Relaxed crystal structures

BaCd4Ge3 (P4/mmm), relaxed in r2SCAN:
{"group": "P4/mmm", "cell": {"a": 4.776, "c": 8.576}, "sites": [["Ba", "1a", 0, 0, 0], ["Cd", "4i", 0, 0.5, 0.3187], ["Ge", "1b", 0, 0, 0.5], ["Ge", "2h", 0.5, 0.5, 0.1465]]}

BaYTl2 (P4/mmm), relaxed in r2SCAN:
{"group": "P4/mmm", "cell": {"a": 3.993, "c": 8.128}, "sites": [["Ba", "1a", 0, 0, 0], ["Y", "1b", 0, 0, 0.5], ["Tl", "2h", 0.5, 0.5, 0.2927]]}

BaYTl2 (Amm2), no spin, relaxed in r2SCAN:
{"group": "Amm2", "cell": {"a": 4.8, "b": 4.326, "c": 13.545}, "sites": [["Ba", "2a", 0, 0, 0.155], ["Tl", "2a", 0, 0, 0.4105], ["Y", "2b", 0.5, 0, 0.8836], ["Tl", "2b", 0.5, 0, 0.564]]}

YTl (Cmcm), no spin, relaxed in r2SCAN:
{"group": "Cmcm", "cell": {"a": 4.558, "b": 11.441, "c": 4.36}, "sites": [["Y", "4c", 0, 0.1339, 0.25], ["Tl", "4c", 0, 0.4082, 0.25]]}

Ba2GaGe (Amm2), relaxed in r2SCAN:
{"group": "Amm2", "cell": {"a": 4.37, "b": 4.993, "c": 12.708}, "sites": [["Ba", "2a", 0, 0, 0], ["Ba", "2b", 0.5, 0, 0.2788], ["Ga", "2a", 0, 0, 0.6964], ["Ge", "2b", 0.5, 0, 0.5782]]}

BaYTl2 (Fm-3m), no spin, relaxed in r2SCAN:
{"group": "Fm-3m", "cell": {"a": 8.064}, "sites": [["Ba", "4a", 0, 0, 0], ["Y", "4b", 0.5, 0.5, 0.5], ["Tl", "8c", 0.25, 0.25, 0.25]]}
